Relaxed crystal structures

Cs2TcF6 (P-3m1), relaxed in r2SCAN:
{"group": "P-3m1", "cell": {"a": 6.264, "c": 4.984}, "sites": [["Cs", "2d", "1/3", "2/3", 0.2972], ["Tc", "1a", 0, 0, 0], ["F", "6i", 0.1496, 0.8504, 0.7842]]}

Eu2AsI (R-3m), relaxed in r2SCAN:
{"group": "R-3m", "cell": {"a": 4.485, "c": 22.961}, "sites": [["Eu", "6c", 0, 0, 0.2656], ["As", "3a", 0, 0, 0], ["I", "3b", 0, 0, 0.5]]}
